Relaxed surfaces of Y2Mg2AlLiB12 (Pmc21)

Miller indices refer to the conventional cell with roughly a = 3.5 Å, b = 9.0 Å, c = 11.3 Å. A slab's termination, or an adsorbate's site, needn't be the most stable one. Unless it was free, the lattice is the bulk crystal's, which may come from another functional.

A (111) slab (8 Al, 96 B, 8 Li, 16 Mg and 16 Y atoms), relaxed in r2SCAN with the first 52 atoms held:
144
Lattice="9.6365 0 0 1.2787 11.7842 0 0 0 27.8744" pbc="T T F"
B 1.882 6.537 11.665
B 6.848 0.262 11.875
B 3.273 5.496 11.931
Al 7.983 5.505 11.89
B 5.164 3.021 11.986
Y 6.476 8.191 12.051
B 10.634 9.487 12.156
B 2.214 8.173 12.273
B 8.38 0.63 12.605
Y 1.04 4.161 12.598
Mg 3.19 1.637 12.744
B 4.5 6.49 12.717
B 1.249 11.154 12.741
B 6.376 4.056 12.778
Al 6.175 11.14 12.78
B 3.898 8.152 12.952
B 6.032 5.789 13.139
Mg 9.689 7.416 13.136
B 8.982 2.162 13.292
B 8.09 3.704 13.374
B 1.361 0.109 13.52
Mg 8.773 10.274 13.588
B 4.79 9.501 13.705
B 1.029 1.817 13.878
Mg 4.106 4.297 13.885
Li 2.524 6.528 13.885
B 7.453 6.531 13.932
B 4.171 11.198 13.943
Y 6.403 1.714 14.075
B 8.709 5.267 14.078
B 6.504 9.481 14.397
B 7.716 8.183 14.515
Y 2.203 9.473 14.605
B 4.147 0.406 14.74
B 2.246 2.867 14.677
Li 9.077 0.378 14.778
B 10.24 5.63 14.806
Al 6.704 4.598 15.03
B 6.848 11.14 15.016
B 3.885 2.114 15.127
B 1.994 4.589 15.071
Y 5.198 7.284 15.192
B 9.355 8.58 15.297
B 0.935 7.266 15.413
Y 9.398 3.254 15.739
B 8.38 11.507 15.746
Mg 1.911 0.73 15.885
B 5.097 3.149 15.919
B 3.221 5.583 15.858
Al 4.896 10.233 15.921
B 9.607 10.247 15.881
B 2.619 7.245 16.093
Y 8.8 3.487 7.878
B 1.726 7.459 7.931
B 10.076 8.377 7.902
B 10.224 10.035 8.299
B 9.155 11.319 8.348
B 3.257 7.421 8.442
Y 4.716 11.189 8.38
Li 1.946 2.153 8.489
B 5.311 5.031 8.517
B 8.06 1.188 8.649
B 6.712 2.252 8.615
B 4.58 6.431 8.714
B 6.483 3.939 8.81
Al 9.247 6.491 8.805
Y 7.811 9.126 8.919
B 2.301 10.408 8.905
B 3.475 9.099 8.998
B 9.682 1.563 9.312
B 1.261 0.299 9.433
Y 2.35 5.163 9.45
B 5.824 7.402 9.51
Al 6.182 0.279 9.563
B 7.699 5.015 9.61
Mg 4.577 2.546 9.654
B 5.197 9.052 9.711
B 0.667 3.121 10.003
B 7.327 6.708 9.995
Mg 1.334 8.378 10.084
B 2.686 1.038 10.241
B 9.403 4.637 10.171
B 6.075 10.404 10.518
Mg 10.087 11.213 10.489
B 2.356 2.762 10.603
Li 3.825 7.453 10.729
B 4.187 0.312 10.754
Mg 5.407 5.233 10.848
B 8.725 7.441 10.83
B 9.988 6.182 10.943
Y 7.708 2.621 10.997
B 7.776 10.383 11.275
B 8.976 9.094 11.401
B 3.531 3.786 11.506
Y 3.489 10.381 11.467
Li 0.741 1.31 11.568
B 5.422 1.301 11.612
B 4.762 4.894 16.273
Mg 8.407 6.499 16.298
B 7.689 1.259 16.465
B 6.815 2.796 16.537
Mg 7.477 9.34 16.683
B 1.367 10.981 16.657
B 3.513 8.584 16.848
Mg 2.818 3.375 16.977
B 2.913 10.298 17.05
B 9.364 0.913 17.059
Li 1.241 5.603 17.066
B 6.184 5.63 17.072
Y 5.089 0.789 17.186
B 7.432 4.344 17.263
B 5.23 8.571 17.528
Y 10.54 8.564 17.65
B 6.423 7.28 17.665
Li 9.11 11.258 17.763
B 0.93 1.936 17.901
B 4.156 11.274 17.922
B 8.934 4.706 18.122
Al 5.416 3.671 18.213
B 5.561 10.234 18.193
B 2.573 1.175 18.315
B 0.652 3.64 18.384
Y 3.89 6.348 18.371
B 8.113 7.708 18.541
B 9.293 6.401 18.695
Y 8.023 2.26 18.897
B 7.065 10.603 18.941
Al 3.63 9.349 19.003
Mg 1.957 11.532 18.956
B 3.826 2.264 19.067
B 1.988 4.704 19.097
B 8.357 9.375 19.106
B 3.433 3.896 19.2
Mg 7.088 5.639 19.324
B 1.374 6.319 19.283
B 5.399 1.791 19.477
B 6.131 0.385 19.636
Mg 6.197 8.469 19.775
B 9.827 10.015 19.829
B 8.477 10.953 19.828
B 1.813 7.737 19.964
Mg 1.78 2.518 20.111
B 1.632 9.313 20.073
Li 9.735 4.886 20.322

A (100) slab (6 Al, 72 B, 6 Li, 12 Mg and 12 Y atoms), relaxed in r2SCAN with the first 36 atoms held:
108
Lattice="8.9744 0 0 0 11.3216 0 0 0 24.0758" pbc="T T F"
Y 5.112 0.964 11.16
Mg 1.819 1.452 11.16
Al 8.004 2.059 11.16
Li 3.518 3.595 11.16
Mg 6.172 4.241 11.16
Y 0.647 4.684 11.16
Y 3.863 6.625 11.16
Mg 7.155 7.113 11.16
Al 0.971 7.72 11.16
Li 5.456 9.256 11.16
Mg 2.803 9.902 11.16
Y 8.327 10.345 11.16
B 3.13 0.298 12.916
B 7.203 0.741 12.916
B 0.069 0.913 12.916
B 3.401 2.062 12.916
B 6.538 2.437 12.916
B 0.438 2.679 12.916
B 4.894 2.988 12.916
B 2.083 3.235 12.916
B 7.886 3.612 12.916
B 4.538 4.728 12.916
B 2.73 4.897 12.916
B 7.604 5.36 12.916
B 5.844 5.959 12.916
B 1.772 6.402 12.916
B 8.906 6.574 12.916
B 5.574 7.723 12.916
B 2.436 8.098 12.916
B 8.536 8.34 12.916
B 4.08 8.649 12.916
B 6.891 8.896 12.916
B 1.088 9.272 12.916
B 4.437 10.389 12.916
B 6.245 10.558 12.916
B 1.37 11.021 12.916
Y 5.132 0.984 7.675
Mg 1.776 1.445 7.691
Al 7.997 2.06 7.745
Li 3.513 3.585 7.694
Mg 6.21 4.233 7.681
Y 0.592 4.698 7.668
Y 3.842 6.644 7.675
Mg 7.198 7.106 7.691
Al 0.978 7.72 7.745
Li 5.461 9.246 7.694
Mg 2.764 9.894 7.681
Y 8.382 10.359 7.668
B 3.153 0.303 9.35
B 3.413 2.061 9.324
B 4.892 2.982 9.338
B 2.069 3.251 9.325
B 4.535 4.743 9.319
B 2.716 4.903 9.283
B 5.822 5.964 9.35
B 5.562 7.722 9.324
B 4.083 8.642 9.338
B 6.906 8.912 9.325
B 4.439 10.404 9.319
B 6.259 10.564 9.283
B 7.209 0.737 9.36
B 0.067 0.908 9.41
B 6.532 2.428 9.407
B 0.439 2.692 9.396
B 7.892 3.614 9.4
B 7.612 5.358 9.363
B 1.766 6.397 9.36
B 8.907 6.569 9.41
B 2.442 8.089 9.407
B 8.536 8.352 9.396
B 1.082 9.275 9.4
B 1.362 11.019 9.363
Al 8.007 2.065 14.639
Li 3.512 3.593 14.603
Al 0.968 7.726 14.639
Li 5.463 9.254 14.603
Mg 1.811 1.447 14.663
Mg 6.166 4.237 14.664
Mg 7.163 7.108 14.663
Mg 2.808 9.898 14.664
Y 5.1 0.967 14.829
Y 0.644 4.674 14.807
Y 3.874 6.628 14.829
Y 8.33 10.335 14.807
B 7.213 0.758 16.275
B 0.076 0.946 16.329
B 6.566 2.438 16.348
B 0.46 2.601 16.344
B 7.809 3.62 16.33
B 2.734 4.896 16.342
B 1.762 6.419 16.275
B 8.899 6.607 16.329
B 2.408 8.099 16.348
B 8.515 8.262 16.344
B 1.166 9.281 16.33
B 6.241 10.557 16.342
B 3.086 0.282 16.399
B 3.367 2.053 16.445
B 4.881 3.021 16.42
B 2.08 3.257 16.44
B 4.532 4.711 16.415
B 7.589 5.364 16.358
B 5.888 5.943 16.399
B 5.608 7.714 16.445
B 4.093 8.682 16.42
B 6.895 8.918 16.44
B 4.443 10.372 16.415
B 1.385 11.025 16.358
